Relaxed surfaces of ScGeO (P4/nmm)

Miller indices refer to the conventional cell with roughly a = 3.8 Å, c = 6.8 Å. A slab's termination, or an adsorbate's site, needn't be the most stable one. Unless it was free, the lattice is the bulk crystal's, which may come from another functional.

A (101) slab (6 Ge, 6 O and 6 Sc atoms), relaxed in RPBE:
18
Lattice="3.7726 0 0 0 7.8817 0 0 0 23.1809" pbc="T T F"
O 0.943 1.74 7.482
Ge 2.829 5.548 7.45
Sc 2.829 2.501 7.978
Sc 0.943 7.88 8.627
Ge 0.943 4.781 8.993
O 2.829 0.778 9.123
Ge 2.829 3.849 10.691
O 0.943 7.752 10.746
Sc 2.829 0.724 11.227
Sc 0.943 6.01 11.954
O 2.829 6.864 12.435
Ge 0.943 2.886 12.489
O 0.943 5.957 14.057
Ge 2.829 1.953 14.188
Sc 2.829 6.736 14.554
Sc 0.943 4.233 15.203
Ge 0.943 1.186 15.731
O 2.829 4.994 15.699

A (101) slab with C added as an adsorbate (1 C, 12 Ge, 12 O and 12 Sc atoms), relaxed in RPBE with the first 20 atoms held:
37
Lattice="7.5452 0 0 0 7.8817 0 0 0 23.1809" pbc="T T F"
O 0.943 1.74 6.232
O 4.716 1.74 6.232
Ge 2.829 5.548 6.2
Ge 6.602 5.548 6.2
Sc 2.829 2.501 6.728
Sc 6.602 2.501 6.728
Sc 0.943 7.88 7.377
Sc 4.716 7.88 7.377
Ge 0.943 4.781 7.743
Ge 4.716 4.781 7.743
O 2.829 0.778 7.873
O 6.602 0.778 7.873
Ge 2.829 3.849 9.441
Ge 6.602 3.849 9.441
O 0.943 7.752 9.496
O 4.716 7.752 9.496
Sc 2.829 0.724 9.977
Sc 6.602 0.724 9.977
Sc 0.943 6.01 10.704
Sc 4.716 6.01 10.704
O 2.829 6.87 11.157
O 6.602 6.878 11.185
Ge 0.871 2.888 11.283
Ge 4.788 2.888 11.284
O 0.908 6.002 12.829
O 4.75 6.002 12.829
Ge 6.602 1.951 13.06
Ge 2.829 2.337 13.077
Sc 2.829 6.676 13.285
Sc 6.602 6.787 13.297
Sc 0.919 4.333 14.051
Sc 4.74 4.333 14.05
C 2.829 0.686 14.257
O 2.829 5.048 14.544
O 6.602 5.126 14.55
Ge 1.041 1.37 14.903
Ge 4.618 1.369 14.903

A (101) slab (12 Ge, 12 O and 12 Sc atoms), relaxed in RPBE with the first 20 atoms held:
36
Lattice="7.5452 0 0 0 7.8817 0 0 0 23.1809" pbc="T T F"
O 0.943 1.74 6.232
O 4.716 1.74 6.232
Ge 2.829 5.548 6.2
Ge 6.602 5.548 6.2
Sc 2.829 2.501 6.728
Sc 6.602 2.501 6.728
Sc 0.943 7.88 7.377
Sc 4.716 7.88 7.377
Ge 0.943 4.781 7.743
Ge 4.716 4.781 7.743
O 2.829 0.778 7.873
O 6.602 0.778 7.873
Ge 2.829 3.849 9.441
Ge 6.602 3.849 9.441
O 0.943 7.752 9.496
O 4.716 7.752 9.496
Sc 2.829 0.724 9.977
Sc 6.602 0.724 9.977
Sc 0.943 6.01 10.704
Sc 4.716 6.01 10.704
Ge 0.943 2.889 11.234
Ge 4.716 2.889 11.234
O 2.829 6.867 11.185
O 6.602 6.868 11.186
O 0.943 5.957 12.808
O 4.716 5.957 12.808
Ge 2.829 1.992 12.933
Ge 6.602 1.991 12.938
Sc 2.829 6.743 13.305
Sc 6.602 6.744 13.304
Sc 0.943 4.245 13.961
Sc 4.716 4.245 13.961
Ge 0.946 1.186 14.466
Ge 4.713 1.185 14.466
O 2.829 5.013 14.461
O 6.602 5.012 14.461

A (101) slab with O added as an adsorbate (12 Ge, 13 O and 12 Sc atoms), relaxed in RPBE with the first 20 atoms held:
37
Lattice="7.5452 0 0 0 7.8817 0 0 0 23.1809" pbc="T T F"
O 0.943 1.74 6.232
O 4.716 1.74 6.232
Ge 2.829 5.548 6.2
Ge 6.602 5.548 6.2
Sc 2.829 2.501 6.728
Sc 6.602 2.501 6.728
Sc 0.943 7.88 7.377
Sc 4.716 7.88 7.377
Ge 0.943 4.781 7.743
Ge 4.716 4.781 7.743
O 2.829 0.778 7.873
O 6.602 0.778 7.873
Ge 2.829 3.849 9.441
Ge 6.602 3.849 9.441
O 0.943 7.752 9.496
O 4.716 7.752 9.496
Sc 2.829 0.724 9.977
Sc 6.602 0.724 9.977
Sc 0.943 6.01 10.704
Sc 4.716 6.01 10.704
Ge 4.716 2.993 11.182
O 2.808 6.88 11.21
O 6.623 6.88 11.21
Ge 0.943 2.692 11.39
O 0.943 5.715 12.693
Ge 3.023 2.001 12.888
Ge 6.409 2.001 12.888
O 4.716 6.027 12.857
Sc 2.72 6.726 13.342
Sc 6.712 6.726 13.342
Sc 0.943 4.248 14.027
Sc 4.716 4.303 13.954
O 0.943 7.584 14.371
Ge 0.943 1.493 14.521
O 2.81 5.014 14.493
O 6.621 5.014 14.493
Ge 4.716 1.254 14.639

A (101) slab with O added as an adsorbate (12 Ge, 13 O and 12 Sc atoms), relaxed in RPBE with the first 20 atoms held:
37
Lattice="7.5452 0 0 0 7.8817 0 0 0 23.1809" pbc="T T F"
O 0.943 1.74 6.232
O 4.716 1.74 6.232
Ge 2.829 5.548 6.2
Ge 6.602 5.548 6.2
Sc 2.829 2.501 6.728
Sc 6.602 2.501 6.728
Sc 0.943 7.88 7.377
Sc 4.716 7.88 7.377
Ge 0.943 4.781 7.743
Ge 4.716 4.781 7.743
O 2.829 0.778 7.873
O 6.602 0.778 7.873
Ge 2.829 3.849 9.441
Ge 6.602 3.849 9.441
O 0.943 7.752 9.496
O 4.716 7.752 9.496
Sc 2.829 0.724 9.977
Sc 6.602 0.724 9.977
Sc 0.943 6.01 10.704
Sc 4.716 6.01 10.704
Ge 4.713 2.921 11.128
O 2.83 6.85 11.162
O 6.601 6.85 11.163
Ge 0.949 2.856 11.404
Ge 2.996 1.986 12.826
Ge 6.448 1.996 12.807
O 4.715 5.943 12.778
O 0.944 6.085 12.856
Sc 2.859 6.755 13.284
Sc 6.572 6.752 13.285
Sc 4.715 4.269 13.993
Sc 0.947 4.296 14.206
Ge 0.94 1.198 14.478
Ge 4.741 1.185 14.531
O 2.878 5.1 14.494
O 6.554 5.095 14.491
O 0.943 2.718 15.408

A (101) slab with CO added as an adsorbate (1 C, 12 Ge, 13 O and 12 Sc atoms), relaxed in RPBE with the first 20 atoms held:
38
Lattice="7.5452 0 0 0 7.8817 0 0 0 23.1809" pbc="T T F"
O 0.943 1.74 6.232
O 4.716 1.74 6.232
Ge 2.829 5.548 6.2
Ge 6.602 5.548 6.2
Sc 2.829 2.501 6.728
Sc 6.602 2.501 6.728
Sc 0.943 7.88 7.377
Sc 4.716 7.88 7.377
Ge 0.943 4.781 7.743
Ge 4.716 4.781 7.743
O 2.829 0.778 7.873
O 6.602 0.778 7.873
Ge 2.829 3.849 9.441
Ge 6.602 3.849 9.441
O 0.943 7.752 9.496
O 4.716 7.752 9.496
Sc 2.829 0.724 9.977
Sc 6.602 0.724 9.977
Sc 0.943 6.01 10.704
Sc 4.716 6.01 10.704
Ge 4.716 2.893 11.225
O 2.825 6.864 11.173
O 6.606 6.864 11.173
Ge 0.943 2.887 11.256
O 0.943 5.964 12.818
O 4.716 5.975 12.787
Ge 2.821 1.995 12.931
Ge 6.61 1.995 12.931
Sc 2.822 6.742 13.294
Sc 6.609 6.742 13.294
Sc 4.716 4.262 13.941
Sc 0.943 4.235 14.058
Ge 0.943 1.152 14.462
Ge 4.716 1.2 14.452
O 2.864 5.035 14.453
O 6.567 5.035 14.453
C 0.943 3.505 16.35
O 0.943 3.235 17.466

A (101) slab with CO added as an adsorbate (1 C, 12 Ge, 13 O and 12 Sc atoms), relaxed in RPBE with the first 20 atoms held:
38
Lattice="7.5452 0 0 0 7.8817 0 0 0 23.1809" pbc="T T F"
O 0.943 1.74 6.232
O 4.716 1.74 6.232
Ge 2.829 5.548 6.2
Ge 6.602 5.548 6.2
Sc 2.829 2.501 6.728
Sc 6.602 2.501 6.728
Sc 0.943 7.88 7.377
Sc 4.716 7.88 7.377
Ge 0.943 4.781 7.743
Ge 4.716 4.781 7.743
O 2.829 0.778 7.873
O 6.602 0.778 7.873
Ge 2.829 3.849 9.441
Ge 6.602 3.849 9.441
O 0.943 7.752 9.496
O 4.716 7.752 9.496
Sc 2.829 0.724 9.977
Sc 6.602 0.724 9.977
Sc 0.943 6.01 10.704
Sc 4.716 6.01 10.704
O 2.829 6.854 11.182
O 6.602 6.87 11.194
Ge 0.986 2.86 11.252
Ge 4.673 2.86 11.253
Ge 6.602 2.042 12.829
O 0.953 5.946 12.805
O 4.706 5.947 12.805
Ge 2.829 1.99 12.92
Sc 2.829 6.744 13.295
Sc 6.602 6.722 13.308
Sc 0.955 4.234 13.968
Sc 4.704 4.234 13.968
Ge 0.766 1.201 14.546
Ge 4.892 1.202 14.547
O 2.829 5.023 14.468
O 6.602 4.995 14.451
C 6.606 1.259 16.02
O 6.606 1.237 17.199

A (101) slab with N added as an adsorbate (12 Ge, 1 N, 12 O and 12 Sc atoms), relaxed in RPBE with the first 20 atoms held:
37
Lattice="7.5452 0 0 0 7.8817 0 0 0 23.1809" pbc="T T F"
O 0.943 1.74 6.232
O 4.716 1.74 6.232
Ge 2.829 5.548 6.2
Ge 6.602 5.548 6.2
Sc 2.829 2.501 6.728
Sc 6.602 2.501 6.728
Sc 0.943 7.88 7.377
Sc 4.716 7.88 7.377
Ge 0.943 4.781 7.743
Ge 4.716 4.781 7.743
O 2.829 0.778 7.873
O 6.602 0.778 7.873
Ge 2.829 3.849 9.441
Ge 6.602 3.849 9.441
O 0.943 7.752 9.496
O 4.716 7.752 9.496
Sc 2.829 0.724 9.977
Sc 6.602 0.724 9.977
Sc 0.943 6.01 10.704
Sc 4.716 6.01 10.704
Ge 4.716 3.027 11.199
O 2.798 6.884 11.2
O 6.633 6.883 11.197
Ge 0.943 2.706 11.318
O 0.942 5.63 12.674
Ge 2.965 2.061 12.794
Ge 6.465 2.057 12.79
O 4.717 6.023 12.848
Sc 2.664 6.708 13.365
Sc 6.762 6.705 13.366
Sc 4.715 4.333 13.949
Sc 0.944 4.222 14.085
N 0.939 7.596 14.371
Ge 4.717 1.296 14.483
O 2.811 4.993 14.517
O 6.618 4.988 14.518
Ge 0.939 1.461 14.59

A (101) slab with N added as an adsorbate (12 Ge, 1 N, 12 O and 12 Sc atoms), relaxed in RPBE with the first 20 atoms held:
37
Lattice="7.5452 0 0 0 7.8817 0 0 0 23.1809" pbc="T T F"
O 0.943 1.74 6.232
O 4.716 1.74 6.232
Ge 2.829 5.548 6.2
Ge 6.602 5.548 6.2
Sc 2.829 2.501 6.728
Sc 6.602 2.501 6.728
Sc 0.943 7.88 7.377
Sc 4.716 7.88 7.377
Ge 0.943 4.781 7.743
Ge 4.716 4.781 7.743
O 2.829 0.778 7.873
O 6.602 0.778 7.873
Ge 2.829 3.849 9.441
Ge 6.602 3.849 9.441
O 0.943 7.752 9.496
O 4.716 7.752 9.496
Sc 2.829 0.724 9.977
Sc 6.602 0.724 9.977
Sc 0.943 6.01 10.704
Sc 4.716 6.01 10.704
O 2.829 6.865 11.163
O 6.602 6.889 11.196
Ge 0.862 2.872 11.276
Ge 4.797 2.872 11.276
O 0.914 5.989 12.831
O 4.745 5.989 12.831
Ge 2.829 2.403 12.956
Ge 6.602 1.977 13.131
Sc 2.829 6.686 13.271
Sc 6.602 6.785 13.316
N 2.829 0.734 13.939
Sc 0.922 4.326 14.08
Sc 4.736 4.326 14.08
O 2.829 5.072 14.56
O 6.602 5.121 14.565
Ge 1.076 1.333 14.88
Ge 4.583 1.333 14.88

A (101) slab with H added as an adsorbate (12 Ge, 1 H, 12 O and 12 Sc atoms), relaxed in RPBE with the first 20 atoms held:
37
Lattice="7.5452 0 0 0 7.8817 0 0 0 23.1809" pbc="T T F"
O 0.943 1.74 6.232
O 4.716 1.74 6.232
Ge 2.829 5.548 6.2
Ge 6.602 5.548 6.2
Sc 2.829 2.501 6.728
Sc 6.602 2.501 6.728
Sc 0.943 7.88 7.377
Sc 4.716 7.88 7.377
Ge 0.943 4.781 7.743
Ge 4.716 4.781 7.743
O 2.829 0.778 7.873
O 6.602 0.778 7.873
Ge 2.829 3.849 9.441
Ge 6.602 3.849 9.441
O 0.943 7.752 9.496
O 4.716 7.752 9.496
Sc 2.829 0.724 9.977
Sc 6.602 0.724 9.977
Sc 0.943 6.01 10.704
Sc 4.716 6.01 10.704
Ge 0.943 2.911 11.202
Ge 4.716 2.946 11.182
O 2.827 6.849 11.183
O 6.604 6.849 11.183
O 4.716 5.948 12.808
O 0.943 5.974 12.822
Ge 2.834 1.955 12.891
Ge 6.597 1.955 12.891
Sc 2.843 6.719 13.307
Sc 6.588 6.719 13.307
Sc 0.943 4.215 13.924
Sc 4.716 4.2 13.921
Ge 4.716 1.143 14.412
O 2.831 4.969 14.43
O 6.601 4.969 14.43
Ge 0.943 1.083 14.469
H 0.943 2.167 15.654

A (101) slab with OH added as an adsorbate (12 Ge, 1 H, 13 O and 12 Sc atoms), relaxed in RPBE with the first 20 atoms held:
38
Lattice="7.5452 0 0 0 7.8817 0 0 0 23.1809" pbc="T T F"
O 0.943 1.74 6.232
O 4.716 1.74 6.232
Ge 2.829 5.548 6.2
Ge 6.602 5.548 6.2
Sc 2.829 2.501 6.728
Sc 6.602 2.501 6.728
Sc 0.943 7.88 7.377
Sc 4.716 7.88 7.377
Ge 0.943 4.781 7.743
Ge 4.716 4.781 7.743
O 2.829 0.778 7.873
O 6.602 0.778 7.873
Ge 2.829 3.849 9.441
Ge 6.602 3.849 9.441
O 0.943 7.752 9.496
O 4.716 7.752 9.496
Sc 2.829 0.724 9.977
Sc 6.602 0.724 9.977
Sc 0.943 6.01 10.704
Sc 4.716 6.01 10.704
Ge 4.706 2.929 11.18
Ge 0.949 2.954 11.232
O 2.831 6.841 11.168
O 6.603 6.843 11.173
O 4.717 5.938 12.781
Ge 2.864 1.94 12.926
Ge 6.542 1.953 12.856
O 0.945 6.07 12.871
Sc 2.868 6.728 13.288
Sc 6.568 6.714 13.301
Sc 4.708 4.202 13.923
Sc 0.959 4.233 14.008
O 2.862 5.01 14.426
O 6.572 4.989 14.431
Ge 4.742 1.133 14.468
Ge 0.91 1.193 14.497
O 0.904 2.792 15.695
H 0.095 2.778 16.237

A (101) slab with OH added as an adsorbate (12 Ge, 1 H, 13 O and 12 Sc atoms), relaxed in RPBE with the first 20 atoms held:
38
Lattice="7.5452 0 0 0 7.8817 0 0 0 23.1809" pbc="T T F"
O 0.943 1.74 6.232
O 4.716 1.74 6.232
Ge 2.829 5.548 6.2
Ge 6.602 5.548 6.2
Sc 2.829 2.501 6.728
Sc 6.602 2.501 6.728
Sc 0.943 7.88 7.377
Sc 4.716 7.88 7.377
Ge 0.943 4.781 7.743
Ge 4.716 4.781 7.743
O 2.829 0.778 7.873
O 6.602 0.778 7.873
Ge 2.829 3.849 9.441
Ge 6.602 3.849 9.441
O 0.943 7.752 9.496
O 4.716 7.752 9.496
Sc 2.829 0.724 9.977
Sc 6.602 0.724 9.977
Sc 0.943 6.01 10.704
Sc 4.716 6.01 10.704
Ge 0.987 2.902 11.224
Ge 4.672 2.902 11.224
O 2.829 6.856 11.163
O 6.602 6.867 11.188
Ge 6.602 2.108 12.671
O 0.948 5.935 12.82
O 4.711 5.935 12.82
Ge 2.829 1.916 12.883
Sc 6.602 6.737 13.308
Sc 2.829 6.695 13.396
Sc 0.928 4.218 13.949
Sc 4.731 4.218 13.949
Ge 0.817 1.189 14.378
Ge 4.842 1.189 14.378
O 2.829 4.875 14.452
O 6.602 5.001 14.476
O 2.829 7.77 15.218
H 2.829 7.311 16.074

A (101) slab with Ge4Sc2 beyond the crystal's formula (18 Ge, 14 O and 16 Sc atoms), relaxed in r2SCAN:
48
Lattice="7.4209 0 0 3.7105 7.7564 0 0 0 29.5626" pbc="T T F"
Ge 6.479 3.915 8.255
Ge 4.78 2.121 8.903
Ge 8.181 2.143 8.979
O 10.193 5.987 9.161
Sc 4.433 5.097 9.774
Sc 8.533 5.09 9.783
Sc 6.482 0.012 10.181
Sc 2.78 0.228 10.373
Ge 2.799 2.969 10.495
O 8.21 6.95 10.607
O 4.766 6.953 10.601
Ge 6.451 2.954 10.702
O 6.49 0.05 12.248
O 2.779 0.133 12.356
Ge 4.589 3.98 12.386
Ge 8.398 3.969 12.372
Sc 4.637 6.978 12.782
Sc 8.343 6.982 12.797
Sc 6.489 1.819 13.505
Sc 2.785 1.866 13.524
Ge 6.51 4.872 13.934
O 0.91 0.958 13.971
O 4.653 0.961 13.973
Ge 2.75 4.94 14.013
Ge 4.671 5.71 15.549
O 2.8 1.936 15.591
O 6.479 1.933 15.59
Ge 8.332 5.778 15.629
Sc 0.926 1.027 16.038
Sc 4.642 1.074 16.057
Sc 2.784 3.671 16.78
Sc 6.499 3.668 16.766
O 8.352 2.761 17.207
Ge 6.444 6.681 17.191
Ge 10.253 6.67 17.177
O 4.642 2.844 17.315
Ge 8.391 7.696 18.86
O 2.655 3.697 18.961
O 6.632 3.7 18.956
Ge 4.622 7.681 19.067
Sc 8.351 2.666 19.19
Sc 4.649 2.882 19.381
Sc 2.988 5.553 19.788
Sc 6.309 5.56 19.78
O 4.649 4.662 20.401
Ge 2.951 0.75 20.583
Ge 6.351 0.772 20.66
Ge 8.363 6.735 21.308

A (101) slab (8 Ge, 8 O and 8 Sc atoms), relaxed in r2SCAN:
24
Lattice="3.7105 0 0 0 7.7564 0 0 0 26.3043" pbc="T T F"
O 0.928 1.707 7.461
Ge 2.783 5.438 7.509
Sc 2.783 2.462 7.948
Sc 0.928 7.735 8.599
Ge 0.928 4.694 8.987
O 2.783 0.769 9.085
Ge 2.783 3.795 10.669
O 0.928 7.617 10.68
Sc 2.783 0.72 11.168
Sc 0.928 5.904 11.883
O 2.783 6.766 12.347
Ge 0.928 2.813 12.364
Ge 2.783 2.05 13.94
O 0.928 5.853 13.957
Sc 2.783 6.716 14.422
Sc 0.928 4.143 15.137
Ge 0.928 1.068 15.635
O 2.783 5.002 15.624
O 0.928 4.094 17.219
Ge 2.783 0.168 17.317
Sc 2.783 4.884 17.705
Sc 0.928 2.401 18.356
O 2.783 3.156 18.843
Ge 0.928 7.181 18.795

A (101) slab with Sc2O2 beyond the crystal's formula (14 Ge, 16 O and 16 Sc atoms), relaxed in r2SCAN:
46
Lattice="7.4209 0 0 0 7.7564 0 0 0 26.3043" pbc="T T F"
Ge 2.784 5.401 7.405
O 0.933 1.629 7.518
O 4.639 1.63 7.518
Sc 2.784 2.475 7.977
Sc 6.496 2.291 8.059
Sc 1.03 7.684 8.707
Sc 4.542 7.684 8.699
O 6.497 0.523 9.041
Ge 0.971 4.674 9.049
Ge 4.621 4.691 9.009
O 2.785 0.804 9.184
Ge 6.497 3.729 10.557
Ge 2.812 3.867 10.576
O 4.623 7.652 10.746
O 0.945 7.659 10.754
Sc 6.49 0.678 11.199
Sc 2.788 0.739 11.286
Sc 0.938 5.878 11.892
Sc 4.631 5.871 11.876
Ge 4.622 2.898 12.327
O 6.496 6.699 12.315
Ge 0.943 2.899 12.4
O 2.782 6.728 12.35
Ge 6.478 1.964 13.904
Ge 2.799 1.965 13.977
O 0.925 5.921 13.989
O 4.639 5.891 13.954
Sc 2.79 6.748 14.429
Sc 6.483 6.742 14.412
Sc 4.633 4.124 15.018
Sc 0.931 4.184 15.105
O 2.797 4.967 15.558
O 6.476 4.96 15.55
Ge 4.609 0.995 15.728
Ge 0.924 1.134 15.748
O 4.636 4.059 17.12
Ge 2.8 0.172 17.296
Ge 6.45 0.189 17.255
O 0.924 4.34 17.264
Sc 2.879 4.936 17.605
Sc 6.391 4.935 17.598
Sc 0.924 2.572 18.245
Sc 4.637 2.388 18.327
O 2.782 3.232 18.786
O 6.488 3.234 18.786
Ge 4.637 7.218 18.9

A (101) slab (16 Ge, 16 O and 16 Sc atoms), relaxed in r2SCAN:
48
Lattice="7.4209 0 0 0 7.7564 0 0 0 29.5626" pbc="T T F"
Ge 5.351 5.492 8.53
Ge 0.426 5.458 8.572
O 0.925 1.771 9.125
O 4.643 1.774 9.128
Sc 6.496 2.569 9.546
Sc 2.786 2.45 9.622
Sc 0.872 0.047 10.258
Sc 4.697 0.048 10.265
O 2.782 0.687 10.651
O 6.494 0.859 10.737
Ge 4.638 4.742 10.739
Ge 0.918 4.708 10.811
Ge 2.805 3.774 12.193
Ge 6.456 3.858 12.233
O 0.921 7.655 12.328
O 4.643 7.672 12.335
Sc 2.774 0.719 12.82
Sc 6.498 0.742 12.876
Sc 0.932 5.892 13.517
Sc 4.633 5.9 13.506
Ge 0.886 2.873 13.965
Ge 4.686 2.909 13.964
O 2.784 6.737 13.954
O 6.492 6.734 13.963
Ge 2.734 1.954 15.599
Ge 6.535 1.989 15.597
O 0.929 5.885 15.599
O 4.637 5.882 15.608
Sc 6.489 6.727 16.045
Sc 2.788 6.719 16.057
Sc 0.923 4.121 16.687
Sc 4.647 4.144 16.742
O 2.778 4.947 17.228
O 6.5 4.964 17.234
Ge 0.965 1.005 17.33
Ge 4.616 1.089 17.37
Ge 2.782 0.121 18.824
Ge 6.503 0.155 18.752
O 0.927 4.003 18.825
O 4.638 4.176 18.911
Sc 2.724 4.815 19.297
Sc 6.549 4.816 19.305
Sc 4.635 2.413 19.94
Sc 0.925 2.294 20.017
O 2.778 3.089 20.435
O 6.496 3.092 20.438
Ge 2.07 7.127 21.032
Ge 6.994 7.161 20.99

A (101) slab with Sc2O2 beyond the crystal's formula (14 Ge, 16 O and 16 Sc atoms), relaxed in r2SCAN:
46
Lattice="7.4209 0 0 0 7.7564 0 0 0 26.3043" pbc="T T F"
Ge 0.924 5.061 7.337
O 0.931 1.649 7.531
O 4.646 1.772 7.577
Sc 2.752 2.427 8.006
Sc 6.538 2.438 8.008
Sc 0.929 7.681 8.679
Ge 2.967 5.224 8.811
Ge 6.311 5.239 8.809
Sc 4.646 7.741 8.766
O 2.777 0.75 9.129
O 6.508 0.766 9.142
Ge 2.828 3.7 10.735
Ge 6.454 3.735 10.734
O 0.927 7.605 10.737
O 4.643 7.707 10.786
Sc 2.753 0.722 11.242
Sc 6.53 0.743 11.246
Sc 0.923 5.866 11.888
Sc 4.647 5.911 11.894
Ge 0.933 2.925 12.186
Ge 4.638 3 12.278
O 2.776 6.716 12.348
O 6.502 6.753 12.36
O 0.919 5.866 13.945
Ge 2.783 1.863 14.027
O 4.645 5.903 13.956
Ge 6.487 1.938 14.118
Sc 2.774 6.709 14.41
Sc 6.498 6.754 14.416
Sc 0.891 4.12 15.058
Sc 4.668 4.14 15.062
O 2.777 4.912 15.518
Ge 0.967 1.128 15.57
Ge 4.593 1.163 15.569
O 6.493 5.015 15.567
O 0.912 4.097 17.162
O 4.644 4.113 17.175
Sc 2.774 4.878 17.538
Ge 1.11 7.38 17.495
Ge 4.454 7.395 17.493
Sc 6.492 4.939 17.625
Sc 0.882 2.425 18.296
Sc 4.669 2.436 18.298
O 2.775 3.09 18.728
O 6.49 3.213 18.774
Ge 6.497 7.558 18.967
